Relaxed structures from a DFT study of an adlayer of CH3O on Al-terminated θ-CuAl2(001)

They can include metastable forms and reference structures, such as a clean host or a free molecule. Learned potentials proposed many of the starting structures, and made any amorphous part.

A slab (Al64CCu24H3O), relaxed in rev-vdW-DF2 with the first 48 atoms held:
93
Lattice="12.0884 0 0 0 12.0884 0 0 0 25" pbc="T T F"
Al 3.979 0.957 6
Al 10.023 0.957 6
Al 0.957 2.065 6
Al 7.001 2.065 6
Al 5.088 3.979 6
Al 11.132 3.979 6
Al 2.065 5.088 6
Al 8.11 5.088 6
Al 3.979 7.001 6
Al 10.023 7.001 6
Al 0.957 8.11 6
Al 7.001 8.11 6
Al 5.088 10.023 6
Al 11.132 10.023 6
Al 2.065 11.132 6
Al 8.11 11.132 6
Cu 0 0 7.218
Cu 6.044 0 7.218
Cu 3.022 3.022 7.218
Cu 9.066 3.022 7.218
Cu 0 6.044 7.218
Cu 6.044 6.044 7.218
Cu 3.022 9.066 7.218
Cu 9.066 9.066 7.218
Al 2.065 0.957 8.435
Al 8.11 0.957 8.435
Al 5.088 2.065 8.435
Al 11.132 2.065 8.435
Al 0.957 3.979 8.435
Al 7.001 3.979 8.435
Al 3.979 5.088 8.435
Al 10.023 5.088 8.435
Al 2.065 7.001 8.435
Al 8.11 7.001 8.435
Al 5.088 8.11 8.435
Al 11.132 8.11 8.435
Al 0.957 10.023 8.435
Al 7.001 10.023 8.435
Al 3.979 11.132 8.435
Al 10.023 11.132 8.435
Cu 0 0 9.653
Cu 6.044 0 9.653
Cu 3.022 3.022 9.653
Cu 9.066 3.022 9.653
Cu 0 6.044 9.653
Cu 6.044 6.044 9.653
Cu 3.022 9.066 9.653
Cu 9.066 9.066 9.653
Al 5.122 9.989 10.749
Al 3.966 0.943 10.847
Al 10.013 0.938 10.82
Al 0.923 2.1 10.75
Al 7.005 2.086 10.811
Al 5.108 3.983 10.81
Al 11.133 3.978 10.826
Al 2.08 5.093 10.823
Al 8.121 5.099 10.807
Al 3.96 6.991 10.82
Al 10.011 6.989 10.809
Al 0.935 8.107 10.813
Al 7 8.111 10.826
Al 11.129 10.001 10.813
Al 8.115 11.147 10.823
Al 2.08 11.145 10.854
Cu 6.036 0.03 12.136
Cu 3.051 3.015 12.135
Cu 9.09 3.02 12.12
Cu -0.001 6.021 12.123
Cu 6.042 6.068 12.12
Cu 2.991 9.066 12.128
Cu 9.043 9.067 12.124
Cu 0.001 12.058 12.128
Al 5.244 2.223 13.029
Al 0.821 9.887 13.05
Al 8.153 0.937 13.107
Al 1.992 1.021 13.052
Al 11.176 2.073 13.104
Al 0.946 3.931 13.107
Al 3.96 5.13 13.107
Al 9.993 5.115 13.103
Al 2.081 6.958 13.108
Al 8.137 6.971 13.104
Al 5.095 8.153 13.104
Al 6.953 10.013 13.107
Al 4.048 11.05 13.054
Al 9.981 11.148 13.109
Al 7.082 4.06 13.162
Al 11.07 8.048 13.151
O 2.992 12.052 14.252
C 3.342 0.308 15.613
H 4.214 0.984 15.626
H 2.485 0.806 16.087
H 3.581 11.475 16.163

A slab (Al64CCu24H3O), relaxed in rev-vdW-DF2 with the first 48 atoms held:
93
Lattice="12.0884 0 0 0 12.0884 0 0 0 25" pbc="T T F"
Al 3.979 0.957 6
Al 10.023 0.957 6
Al 0.957 2.065 6
Al 7.001 2.065 6
Al 5.088 3.979 6
Al 11.132 3.979 6
Al 2.065 5.088 6
Al 8.11 5.088 6
Al 3.979 7.001 6
Al 10.023 7.001 6
Al 0.957 8.11 6
Al 7.001 8.11 6
Al 5.088 10.023 6
Al 11.132 10.023 6
Al 2.065 11.132 6
Al 8.11 11.132 6
Cu 0 0 7.218
Cu 6.044 0 7.218
Cu 3.022 3.022 7.218
Cu 9.066 3.022 7.218
Cu 0 6.044 7.218
Cu 6.044 6.044 7.218
Cu 3.022 9.066 7.218
Cu 9.066 9.066 7.218
Al 2.065 0.957 8.435
Al 8.11 0.957 8.435
Al 5.088 2.065 8.435
Al 11.132 2.065 8.435
Al 0.957 3.979 8.435
Al 7.001 3.979 8.435
Al 3.979 5.088 8.435
Al 10.023 5.088 8.435
Al 2.065 7.001 8.435
Al 8.11 7.001 8.435
Al 5.088 8.11 8.435
Al 11.132 8.11 8.435
Al 0.957 10.023 8.435
Al 7.001 10.023 8.435
Al 3.979 11.132 8.435
Al 10.023 11.132 8.435
Cu 0 0 9.653
Cu 6.044 0 9.653
Cu 3.022 3.022 9.653
Cu 9.066 3.022 9.653
Cu 0 6.044 9.653
Cu 6.044 6.044 9.653
Cu 3.022 9.066 9.653
Cu 9.066 9.066 9.653
Al 3.945 0.922 10.749
Al 8.144 5.122 10.75
Al 10.027 0.936 10.809
Al 0.945 2.084 10.819
Al 6.989 2.077 10.845
Al 11.136 3.965 10.824
Al 2.062 5.109 10.813
Al 3.957 7.004 10.813
Al 10.022 7 10.826
Al 0.945 8.121 10.809
Al 6.982 8.121 10.819
Al 5.101 10.019 10.824
Al 11.144 10.011 10.806
Al 2.067 11.133 10.826
Al 8.13 11.127 10.81
Al 5.101 3.965 10.853
Cu 0.024 0.002 12.119
Cu 6.073 0.009 12.137
Cu 9.058 2.994 12.136
Cu 3.02 3.054 12.127
Cu 6.013 6.045 12.127
Cu 12.066 6.045 12.124
Cu 9.064 9.043 12.12
Cu 3.021 9.089 12.123
Al 8.27 0.797 13.029
Al 2.107 0.95 13.104
Al 5.009 2.003 13.052
Al 11.173 2.083 13.107
Al 0.912 3.963 13.109
Al 7.064 4.057 13.053
Al 9.975 5.101 13.106
Al 3.845 5.222 13.052
Al 8.116 6.96 13.103
Al 11.159 8.14 13.103
Al 5.102 8.152 13.109
Al 0.927 9.996 13.103
Al 6.981 9.98 13.106
Al 3.966 11.18 13.107
Al 2.005 7.062 13.152
Al 10.108 11.047 13.165
O 6.03 3.036 14.252
C 6.389 2.673 15.609
H 6.268 1.588 15.747
H 7.439 2.942 15.797
H 5.735 3.214 16.307

A slab (Al64CCu24H3O), relaxed in rev-vdW-DF2 with the first 48 atoms held:
93
Lattice="12.0884 0 0 0 12.0884 0 0 0 25" pbc="T T F"
Al 3.979 0.957 6
Al 10.023 0.957 6
Al 0.957 2.065 6
Al 7.001 2.065 6
Al 5.088 3.979 6
Al 11.132 3.979 6
Al 2.065 5.088 6
Al 8.11 5.088 6
Al 3.979 7.001 6
Al 10.023 7.001 6
Al 0.957 8.11 6
Al 7.001 8.11 6
Al 5.088 10.023 6
Al 11.132 10.023 6
Al 2.065 11.132 6
Al 8.11 11.132 6
Cu 0 0 7.218
Cu 6.044 0 7.218
Cu 3.022 3.022 7.218
Cu 9.066 3.022 7.218
Cu 0 6.044 7.218
Cu 6.044 6.044 7.218
Cu 3.022 9.066 7.218
Cu 9.066 9.066 7.218
Al 2.065 0.957 8.435
Al 8.11 0.957 8.435
Al 5.088 2.065 8.435
Al 11.132 2.065 8.435
Al 0.957 3.979 8.435
Al 7.001 3.979 8.435
Al 3.979 5.088 8.435
Al 10.023 5.088 8.435
Al 2.065 7.001 8.435
Al 8.11 7.001 8.435
Al 5.088 8.11 8.435
Al 11.132 8.11 8.435
Al 0.957 10.023 8.435
Al 7.001 10.023 8.435
Al 3.979 11.132 8.435
Al 10.023 11.132 8.435
Cu 0 0 9.653
Cu 6.044 0 9.653
Cu 3.022 3.022 9.653
Cu 9.066 3.022 9.653
Cu 0 6.044 9.653
Cu 6.044 6.044 9.653
Cu 3.022 9.066 9.653
Cu 9.066 9.066 9.653
Al 0.922 2.099 10.75
Al 10.017 0.941 10.823
Al 7.003 2.087 10.813
Al 5.109 3.981 10.813
Al 11.132 3.978 10.826
Al 2.084 5.097 10.82
Al 8.122 5.1 10.809
Al 3.964 6.995 10.823
Al 10.011 6.989 10.807
Al 0.936 8.105 10.81
Al 6.999 8.11 10.826
Al 5.121 9.988 10.75
Al 11.127 10.002 10.81
Al 2.079 11.145 10.847
Al 8.119 11.15 10.821
Al 3.965 0.943 10.855
Cu 6.044 0.03 12.128
Cu 3.052 3.021 12.129
Cu 9.089 3.022 12.124
Cu 0.002 6.02 12.12
Cu 6.044 6.067 12.124
Cu 2.992 9.074 12.135
Cu 9.041 9.069 12.12
Cu 0.007 12.058 12.135
Al 0.797 9.864 13.026
Al 8.151 0.941 13.109
Al 1.998 1.033 13.053
Al 11.178 2.075 13.107
Al 5.222 2.2 13.052
Al 0.948 3.934 13.104
Al 3.963 5.129 13.109
Al 9.995 5.117 13.103
Al 2.085 6.957 13.106
Al 8.139 6.973 13.103
Al 5.097 8.156 13.107
Al 6.956 10.014 13.104
Al 4.056 11.065 13.053
Al 9.979 11.151 13.106
Al 7.061 4.039 13.151
Al 11.048 8.026 13.164
O 3.052 0.03 14.254
H 1.913 10.972 15.6
C 2.688 11.756 15.607
H 2.306 0.558 16.124
H 3.582 11.385 16.128

A slab (Al64C4Cu24H12O4), relaxed in rev-vdW-DF2 with the first 48 atoms held:
108
Lattice="12.0884 0 0 0 12.0884 0 0 0 25" pbc="T T F"
Al 3.979 0.957 6
Al 10.023 0.957 6
Al 0.957 2.065 6
Al 7.001 2.065 6
Al 5.088 3.979 6
Al 11.132 3.979 6
Al 2.065 5.088 6
Al 8.11 5.088 6
Al 3.979 7.001 6
Al 10.023 7.001 6
Al 0.957 8.11 6
Al 7.001 8.11 6
Al 5.088 10.023 6
Al 11.132 10.023 6
Al 2.065 11.132 6
Al 8.11 11.132 6
Cu 0 0 7.218
Cu 6.044 0 7.218
Cu 3.022 3.022 7.218
Cu 9.066 3.022 7.218
Cu 0 6.044 7.218
Cu 6.044 6.044 7.218
Cu 3.022 9.066 7.218
Cu 9.066 9.066 7.218
Al 2.065 0.957 8.435
Al 8.11 0.957 8.435
Al 5.088 2.065 8.435
Al 11.132 2.065 8.435
Al 0.957 3.979 8.435
Al 7.001 3.979 8.435
Al 3.979 5.088 8.435
Al 10.023 5.088 8.435
Al 2.065 7.001 8.435
Al 8.11 7.001 8.435
Al 5.088 8.11 8.435
Al 11.132 8.11 8.435
Al 0.957 10.023 8.435
Al 7.001 10.023 8.435
Al 3.979 11.132 8.435
Al 10.023 11.132 8.435
Cu 0 0 9.653
Cu 6.044 0 9.653
Cu 3.022 3.022 9.653
Cu 9.066 3.022 9.653
Cu 0 6.044 9.653
Cu 6.044 6.044 9.653
Cu 3.022 9.066 9.653
Cu 9.066 9.066 9.653
Al 3.961 0.924 10.734
Al 10.005 0.924 10.734
Al 0.935 8.145 10.738
Al 6.979 8.145 10.738
Al 0.945 2.055 10.831
Al 6.989 2.055 10.831
Al 5.103 3.918 10.772
Al 11.147 3.918 10.772
Al 2.088 5.152 10.768
Al 8.132 5.152 10.768
Al 3.971 7.02 10.844
Al 10.015 7.02 10.844
Al 5.114 10.037 10.814
Al 11.158 10.037 10.814
Al 2.092 11.122 10.804
Al 8.136 11.122 10.804
Cu 0.055 0.004 12.122
Cu 6.099 0.004 12.122
Cu 3.078 9.078 12.12
Cu 9.122 9.078 12.12
Cu 2.972 3.044 12.164
Cu 9.016 3.044 12.164
Cu 6.016 6.044 12.155
Cu 12.06 6.044 12.155
Al 0.814 3.903 12.927
Al 6.858 3.902 12.927
Al 3.865 5.175 12.93
Al 9.909 5.175 12.93
Al 2.215 0.803 13.007
Al 8.259 0.803 13.007
Al 5.215 8.246 13.049
Al 11.259 8.246 13.049
Al 4.858 1.835 13.138
Al 10.902 1.835 13.138
Al 1.854 7.252 13.14
Al 7.898 7.252 13.14
Al 1.055 10.073 13.157
Al 7.099 10.073 13.157
Al 4.103 11.075 13.182
Al 10.147 11.075 13.182
O 2.957 6.199 14.249
O 9.002 6.2 14.249
O 5.915 2.918 14.262
O 11.959 2.919 14.262
H 1.494 2.449 15.502
C 0.394 2.523 15.546
C 6.439 2.521 15.546
H 7.539 2.466 15.507
H 1.586 5.433 15.635
H 7.641 5.41 15.633
C 2.639 5.756 15.58
C 8.687 5.76 15.581
H 6.043 1.531 15.818
H 12.071 1.543 15.828
H 3.29 4.911 15.851
H 9.357 4.934 15.863
H 0.105 3.273 16.3
H 6.132 3.259 16.304
H 2.803 6.587 16.282
H 8.825 6.6 16.278

A slab (Al64C4Cu24H12O4), relaxed in rev-vdW-DF2 with the first 48 atoms held:
108
Lattice="12.0884 0 0 0 12.0884 0 0 0 25" pbc="T T F"
Al 3.979 0.957 6
Al 10.023 0.957 6
Al 0.957 2.065 6
Al 7.001 2.065 6
Al 5.088 3.979 6
Al 11.132 3.979 6
Al 2.065 5.088 6
Al 8.11 5.088 6
Al 3.979 7.001 6
Al 10.023 7.001 6
Al 0.957 8.11 6
Al 7.001 8.11 6
Al 5.088 10.023 6
Al 11.132 10.023 6
Al 2.065 11.132 6
Al 8.11 11.132 6
Cu 0 0 7.218
Cu 6.044 0 7.218
Cu 3.022 3.022 7.218
Cu 9.066 3.022 7.218
Cu 0 6.044 7.218
Cu 6.044 6.044 7.218
Cu 3.022 9.066 7.218
Cu 9.066 9.066 7.218
Al 2.065 0.957 8.435
Al 8.11 0.957 8.435
Al 5.088 2.065 8.435
Al 11.132 2.065 8.435
Al 0.957 3.979 8.435
Al 7.001 3.979 8.435
Al 3.979 5.088 8.435
Al 10.023 5.088 8.435
Al 2.065 7.001 8.435
Al 8.11 7.001 8.435
Al 5.088 8.11 8.435
Al 11.132 8.11 8.435
Al 0.957 10.023 8.435
Al 7.001 10.023 8.435
Al 3.979 11.132 8.435
Al 10.023 11.132 8.435
Cu 0 0 9.653
Cu 6.044 0 9.653
Cu 3.022 3.022 9.653
Cu 9.066 3.022 9.653
Cu 0 6.044 9.653
Cu 6.044 6.044 9.653
Cu 3.022 9.066 9.653
Cu 9.066 9.066 9.653
Al 3.959 0.921 10.737
Al 10.003 0.921 10.737
Al 0.937 8.146 10.737
Al 6.981 8.146 10.737
Al 0.943 2.053 10.832
Al 6.987 2.053 10.832
Al 5.104 3.916 10.773
Al 11.149 3.916 10.773
Al 2.082 5.15 10.773
Al 8.127 5.15 10.773
Al 3.965 7.013 10.832
Al 10.009 7.013 10.832
Al 5.111 10.039 10.811
Al 11.155 10.039 10.811
Al 2.089 11.116 10.811
Al 8.133 11.116 10.811
Cu 0.053 0.004 12.127
Cu 6.098 0.005 12.127
Cu 3.075 9.062 12.127
Cu 9.12 9.062 12.127
Cu 2.975 3.029 12.153
Cu 9.02 3.029 12.153
Cu 5.997 6.037 12.153
Cu 12.041 6.037 12.153
Al 0.83 3.91 12.929
Al 6.875 3.91 12.93
Al 3.853 5.157 12.929
Al 9.897 5.156 12.93
Al 2.212 0.805 13.014
Al 8.257 0.805 13.014
Al 5.235 8.261 13.014
Al 11.278 8.261 13.014
Al 4.867 1.843 13.139
Al 10.911 1.843 13.139
Al 1.845 7.223 13.139
Al 7.889 7.223 13.139
Al 1.073 10.081 13.178
Al 7.117 10.081 13.177
Al 4.094 11.074 13.177
Al 10.139 11.074 13.177
O 5.907 2.956 14.258
O 11.95 2.956 14.258
O 2.884 6.111 14.258
O 8.928 6.11 14.258
H 1.027 1.735 15.512
H 7.057 1.721 15.512
H 4.034 7.346 15.512
H 10.102 7.324 15.511
C 0.365 2.617 15.565
C 6.41 2.614 15.564
C 9.43 6.449 15.565
C 3.388 6.452 15.564
H 0.931 3.471 15.965
H 6.994 3.46 15.958
H 3.974 5.607 15.956
H 9.987 5.591 15.971
H 5.561 2.411 16.233
H 11.604 2.395 16.228
H 2.539 6.654 16.234
H 8.582 6.682 16.225

A slab (Al64C4Cu24H12O4), relaxed in rev-vdW-DF2 with the first 48 atoms held:
108
Lattice="12.0884 0 0 0 12.0884 0 0 0 25" pbc="T T F"
Al 3.979 0.957 6
Al 10.023 0.957 6
Al 0.957 2.065 6
Al 7.001 2.065 6
Al 5.088 3.979 6
Al 11.132 3.979 6
Al 2.065 5.088 6
Al 8.11 5.088 6
Al 3.979 7.001 6
Al 10.023 7.001 6
Al 0.957 8.11 6
Al 7.001 8.11 6
Al 5.088 10.023 6
Al 11.132 10.023 6
Al 2.065 11.132 6
Al 8.11 11.132 6
Cu 0 0 7.218
Cu 6.044 0 7.218
Cu 3.022 3.022 7.218
Cu 9.066 3.022 7.218
Cu 0 6.044 7.218
Cu 6.044 6.044 7.218
Cu 3.022 9.066 7.218
Cu 9.066 9.066 7.218
Al 2.065 0.957 8.435
Al 8.11 0.957 8.435
Al 5.088 2.065 8.435
Al 11.132 2.065 8.435
Al 0.957 3.979 8.435
Al 7.001 3.979 8.435
Al 3.979 5.088 8.435
Al 10.023 5.088 8.435
Al 2.065 7.001 8.435
Al 8.11 7.001 8.435
Al 5.088 8.11 8.435
Al 11.132 8.11 8.435
Al 0.957 10.023 8.435
Al 7.001 10.023 8.435
Al 3.979 11.132 8.435
Al 10.023 11.132 8.435
Cu 0 0 9.653
Cu 6.044 0 9.653
Cu 3.022 3.022 9.653
Cu 9.066 3.022 9.653
Cu 0 6.044 9.653
Cu 6.044 6.044 9.653
Cu 3.022 9.066 9.653
Cu 9.066 9.066 9.653
Al 3.963 0.925 10.738
Al 10.002 0.92 10.733
Al 0.934 8.146 10.734
Al 6.981 8.144 10.741
Al 0.946 2.054 10.832
Al 6.987 2.054 10.831
Al 5.103 3.916 10.774
Al 11.149 3.918 10.771
Al 2.082 5.149 10.769
Al 8.133 5.153 10.772
Al 3.964 7.016 10.838
Al 10.016 7.017 10.838
Al 5.114 10.036 10.814
Al 11.154 10.04 10.812
Al 2.092 11.122 10.803
Al 8.133 11.116 10.811
Cu 0.055 0.005 12.121
Cu 6.098 0.004 12.128
Cu 6.006 6.038 12.143
Cu 3.079 9.076 12.114
Cu 9.118 9.064 12.131
Cu 2.973 3.041 12.167
Cu 9.018 3.032 12.151
Cu 12.05 6.043 12.165
Al 0.813 3.899 12.93
Al 6.875 3.912 12.927
Al 3.861 5.172 12.928
Al 9.9 5.159 12.933
Al 2.218 0.802 13.009
Al 8.254 0.805 13.011
Al 5.209 8.237 13.045
Al 11.284 8.269 13.02
Al 4.869 1.844 13.14
Al 10.899 1.833 13.137
Al 7.884 7.226 13.144
Al 1.858 7.25 13.134
Al 1.079 10.091 13.173
Al 7.093 10.062 13.161
Al 4.101 11.072 13.183
Al 10.141 11.077 13.177
O 2.961 6.2 14.248
O 11.959 2.911 14.262
O 5.909 2.958 14.258
O 8.925 6.113 14.258
H 7.119 1.772 15.503
C 0.397 2.503 15.542
H 1.499 2.541 15.526
H 10.112 7.307 15.518
C 6.416 2.621 15.564
H 1.604 5.378 15.618
C 2.639 5.761 15.579
C 9.421 6.447 15.569
H 0.082 1.472 15.763
H 3.332 4.959 15.878
H 6.938 3.494 15.983
H 9.954 5.578 15.984
H 5.573 2.348 16.216
H 8.571 6.701 16.22
H 0.014 3.18 16.322
H 2.74 6.61 16.271

A slab (Al64C4Cu24H12O4), relaxed in rev-vdW-DF2 with the first 48 atoms held:
108
Lattice="12.0884 0 0 0 12.0884 0 0 0 25" pbc="T T F"
Al 3.979 0.957 6
Al 10.023 0.957 6
Al 0.957 2.065 6
Al 7.001 2.065 6
Al 5.088 3.979 6
Al 11.132 3.979 6
Al 2.065 5.088 6
Al 8.11 5.088 6
Al 3.979 7.001 6
Al 10.023 7.001 6
Al 0.957 8.11 6
Al 7.001 8.11 6
Al 5.088 10.023 6
Al 11.132 10.023 6
Al 2.065 11.132 6
Al 8.11 11.132 6
Cu 0 0 7.218
Cu 6.044 0 7.218
Cu 3.022 3.022 7.218
Cu 9.066 3.022 7.218
Cu 0 6.044 7.218
Cu 6.044 6.044 7.218
Cu 3.022 9.066 7.218
Cu 9.066 9.066 7.218
Al 2.065 0.957 8.435
Al 8.11 0.957 8.435
Al 5.088 2.065 8.435
Al 11.132 2.065 8.435
Al 0.957 3.979 8.435
Al 7.001 3.979 8.435
Al 3.979 5.088 8.435
Al 10.023 5.088 8.435
Al 2.065 7.001 8.435
Al 8.11 7.001 8.435
Al 5.088 8.11 8.435
Al 11.132 8.11 8.435
Al 0.957 10.023 8.435
Al 7.001 10.023 8.435
Al 3.979 11.132 8.435
Al 10.023 11.132 8.435
Cu 0 0 9.653
Cu 6.044 0 9.653
Cu 3.022 3.022 9.653
Cu 9.066 3.022 9.653
Cu 0 6.044 9.653
Cu 6.044 6.044 9.653
Cu 3.022 9.066 9.653
Cu 9.066 9.066 9.653
Al 0.92 2.085 10.737
Al 8.146 5.107 10.737
Al 0.921 8.13 10.737
Al 8.146 11.152 10.737
Al 3.916 0.94 10.773
Al 10.039 0.934 10.811
Al 7.013 2.079 10.832
Al 5.15 3.962 10.773
Al 11.116 3.956 10.811
Al 2.053 5.101 10.832
Al 3.916 6.984 10.774
Al 10.039 6.978 10.811
Al 7.013 8.123 10.832
Al 5.15 10.006 10.774
Al 11.116 10 10.811
Al 2.053 11.145 10.832
Cu 9.062 2.969 12.127
Cu 0.004 5.991 12.127
Cu 9.062 9.013 12.127
Cu 0.005 12.035 12.127
Cu 6.037 0.047 12.153
Cu 3.03 3.069 12.153
Cu 6.037 6.092 12.153
Cu 3.029 9.114 12.153
Al 5.157 2.192 12.93
Al 3.909 5.214 12.93
Al 5.157 8.237 12.93
Al 3.909 11.258 12.93
Al 8.261 0.81 13.014
Al 0.805 3.832 13.014
Al 8.261 6.854 13.014
Al 0.805 9.876 13.014
Al 1.842 1.179 13.139
Al 7.224 4.201 13.139
Al 1.842 7.222 13.139
Al 7.224 10.244 13.139
Al 11.074 1.95 13.177
Al 10.081 4.972 13.177
Al 11.074 7.994 13.177
Al 10.081 11.016 13.177
O 2.954 0.138 14.258
O 6.113 3.16 14.258
O 2.954 6.182 14.258
O 6.112 9.205 14.258
H 7.381 2.053 15.517
H 1.708 5.05 15.515
H 7.338 8.046 15.511
H 1.694 11.11 15.518
C 6.457 2.656 15.563
C 2.613 5.68 15.564
C 6.453 8.702 15.564
C 2.611 11.724 15.564
H 5.634 2.028 15.936
H 3.451 5.079 15.95
H 3.44 11.106 15.942
H 5.602 8.13 15.963
H 2.447 0.486 16.243
H 6.61 3.506 16.246
H 2.429 6.53 16.238
H 6.668 9.552 16.23

A slab (Al64C6Cu24H18O6), relaxed in rev-vdW-DF2 with the first 48 atoms held:
118
Lattice="12.0884 0 0 0 12.0884 0 0 0 25" pbc="T T F"
Al 3.979 0.957 6
Al 10.023 0.957 6
Al 0.957 2.065 6
Al 7.001 2.065 6
Al 5.088 3.979 6
Al 11.132 3.979 6
Al 2.065 5.088 6
Al 8.11 5.088 6
Al 3.979 7.001 6
Al 10.023 7.001 6
Al 0.957 8.11 6
Al 7.001 8.11 6
Al 5.088 10.023 6
Al 11.132 10.023 6
Al 2.065 11.132 6
Al 8.11 11.132 6
Cu 0 0 7.218
Cu 6.044 0 7.218
Cu 3.022 3.022 7.218
Cu 9.066 3.022 7.218
Cu 0 6.044 7.218
Cu 6.044 6.044 7.218
Cu 3.022 9.066 7.218
Cu 9.066 9.066 7.218
Al 2.065 0.957 8.435
Al 8.11 0.957 8.435
Al 5.088 2.065 8.435
Al 11.132 2.065 8.435
Al 0.957 3.979 8.435
Al 7.001 3.979 8.435
Al 3.979 5.088 8.435
Al 10.023 5.088 8.435
Al 2.065 7.001 8.435
Al 8.11 7.001 8.435
Al 5.088 8.11 8.435
Al 11.132 8.11 8.435
Al 0.957 10.023 8.435
Al 7.001 10.023 8.435
Al 3.979 11.132 8.435
Al 10.023 11.132 8.435
Cu 0 0 9.653
Cu 6.044 0 9.653
Cu 3.022 3.022 9.653
Cu 9.066 3.022 9.653
Cu 0 6.044 9.653
Cu 6.044 6.044 9.653
Cu 3.022 9.066 9.653
Cu 9.066 9.066 9.653
Al 3.914 6.935 10.734
Al 10.006 6.965 10.726
Al 2.08 11.172 10.744
Al 8.15 11.18 10.732
Al 3.943 0.957 10.772
Al 10.047 0.967 10.774
Al 6.991 2.102 10.797
Al 5.12 3.995 10.806
Al 8.126 5.088 10.756
Al 0.932 8.107 10.821
Al 5.138 9.974 10.793
Al 11.141 9.991 10.813
Al 0.97 2.068 10.857
Al 11.165 3.957 10.867
Al 2.014 5.013 10.893
Al 7.008 8.108 10.867
Cu 3.02 3.039 12.139
Cu 9.071 3.041 12.117
Cu 0.027 6.011 12.091
Cu 6.109 6.053 12.15
Cu 3.011 9.065 12.133
Cu 9.061 9.05 12.141
Cu 5.987 0.049 12.161
Cu 0.079 12.061 12.176
Al 5.186 2.241 12.923
Al 0.904 9.932 12.949
Al 3.805 11.253 12.868
Al 8.163 0.909 13.019
Al 11.11 2.032 12.983
Al 8.368 6.815 13.024
Al 5.01 8.038 13.027
Al 7.044 10.121 13.023
Al 9.962 11.194 13.011
Al 3.972 5.152 13.072
Al 2.118 6.922 13.063
Al 10.972 7.881 13.109
Al 7.335 4.248 13.243
Al 1.822 1.337 13.443
Al 10.262 4.927 13.394
Al 0.868 3.946 13.559
O 6.005 9.101 14.242
O 2.947 0.071 14.29
O 6.152 3.193 14.269
O 12.036 8.948 14.262
O 11.558 4.59 14.798
O 1.54 2.551 14.875
H 0.166 6.45 15.475
H 7.259 7.942 15.468
C 6.439 8.678 15.548
H 4.67 12.044 15.467
C 3.603 0.219 15.564
C 6.352 2.784 15.635
C 11.693 9.425 15.577
H 11.521 10.515 15.554
H 6.717 1.743 15.675
H 11.783 2.174 15.8
H 3.518 1.261 15.906
C 11.772 5.53 15.857
H 10.774 8.927 15.921
C 0.777 2.164 16.027
H 7.098 3.443 16.105
H 5.59 8.218 16.076
H 6.791 9.556 16.111
H 5.399 2.867 16.18
H 1.058 1.147 16.345
H 10.809 5.794 16.322
H 0.43 9.195 16.269
H 3.128 11.636 16.297
H 0.341 5.083 16.62
H 0.98 2.863 16.854

A slab (Al64C6Cu24H18O6), relaxed in rev-vdW-DF2 with the first 48 atoms held:
118
Lattice="12.0884 0 0 0 12.0884 0 0 0 25" pbc="T T F"
Al 3.979 0.957 6
Al 10.023 0.957 6
Al 0.957 2.065 6
Al 7.001 2.065 6
Al 5.088 3.979 6
Al 11.132 3.979 6
Al 2.065 5.088 6
Al 8.11 5.088 6
Al 3.979 7.001 6
Al 10.023 7.001 6
Al 0.957 8.11 6
Al 7.001 8.11 6
Al 5.088 10.023 6
Al 11.132 10.023 6
Al 2.065 11.132 6
Al 8.11 11.132 6
Cu 0 0 7.218
Cu 6.044 0 7.218
Cu 3.022 3.022 7.218
Cu 9.066 3.022 7.218
Cu 0 6.044 7.218
Cu 6.044 6.044 7.218
Cu 3.022 9.066 7.218
Cu 9.066 9.066 7.218
Al 2.065 0.957 8.435
Al 8.11 0.957 8.435
Al 5.088 2.065 8.435
Al 11.132 2.065 8.435
Al 0.957 3.979 8.435
Al 7.001 3.979 8.435
Al 3.979 5.088 8.435
Al 10.023 5.088 8.435
Al 2.065 7.001 8.435
Al 8.11 7.001 8.435
Al 5.088 8.11 8.435
Al 11.132 8.11 8.435
Al 0.957 10.023 8.435
Al 7.001 10.023 8.435
Al 3.979 11.132 8.435
Al 10.023 11.132 8.435
Cu 0 0 9.653
Cu 6.044 0 9.653
Cu 3.022 3.022 9.653
Cu 9.066 3.022 9.653
Cu 0 6.044 9.653
Cu 6.044 6.044 9.653
Cu 3.022 9.066 9.653
Cu 9.066 9.066 9.653
Al 3.926 0.943 10.733
Al 8.17 5.111 10.746
Al 3.926 6.987 10.733
Al 8.171 11.156 10.746
Al 10.027 0.951 10.795
Al 0.959 2.096 10.764
Al 6.936 2.106 10.789
Al 2.037 5.105 10.81
Al 10.026 6.995 10.795
Al 0.959 8.14 10.764
Al 6.936 8.15 10.789
Al 2.037 11.149 10.811
Al 5.057 3.994 10.874
Al 11.133 3.998 10.852
Al 5.057 10.039 10.874
Al 11.133 10.043 10.852
Cu 0.002 6.035 12.047
Cu 0.003 12.079 12.047
Cu 9.115 3.037 12.219
Cu 2.995 3.134 12.152
Cu 6.026 6.029 12.17
Cu 9.114 9.082 12.218
Cu 2.996 9.178 12.152
Cu 6.026 12.074 12.17
Al 8.224 0.808 12.88
Al 11.322 2.097 12.94
Al 8.223 6.853 12.879
Al 11.321 8.141 12.94
Al 6.972 3.903 12.957
Al 3.721 5.354 13.03
Al 6.972 9.948 12.957
Al 3.722 11.397 13.031
Al 4.873 1.927 13.108
Al 4.874 7.97 13.108
Al 1.85 1.231 13.273
Al 0.98 4.128 13.325
Al 1.849 7.276 13.273
Al 0.981 10.171 13.324
Al 10.404 4.863 13.424
Al 10.405 10.905 13.425
O 5.988 2.926 14.259
O 9.18 6.004 14.286
O 5.989 8.97 14.259
O 9.181 12.046 14.287
O 11.732 4.64 14.767
O 11.735 10.682 14.767
H 8.956 1.607 15.544
H 4.843 4.215 15.462
H 8.963 7.657 15.541
H 4.815 10.224 15.469
C 9.347 0.578 15.579
C 5.614 3.431 15.554
C 9.335 6.62 15.58
C 5.618 9.472 15.555
H 10.414 0.608 15.844
H 11.797 8.893 15.848
H 11.827 2.86 15.86
H 10.399 6.631 15.862
H 6.504 3.856 16.044
C 11.597 3.933 16.004
H 6.498 9.936 16.027
C 11.603 9.972 16.003
H 5.221 2.603 16.163
H 5.268 8.635 16.178
H 8.789 -0.001 16.333
H 8.756 6.051 16.326
H 10.569 4.025 16.392
H 10.586 10.093 16.411
H 0.21 4.354 16.742
H 0.243 10.367 16.729
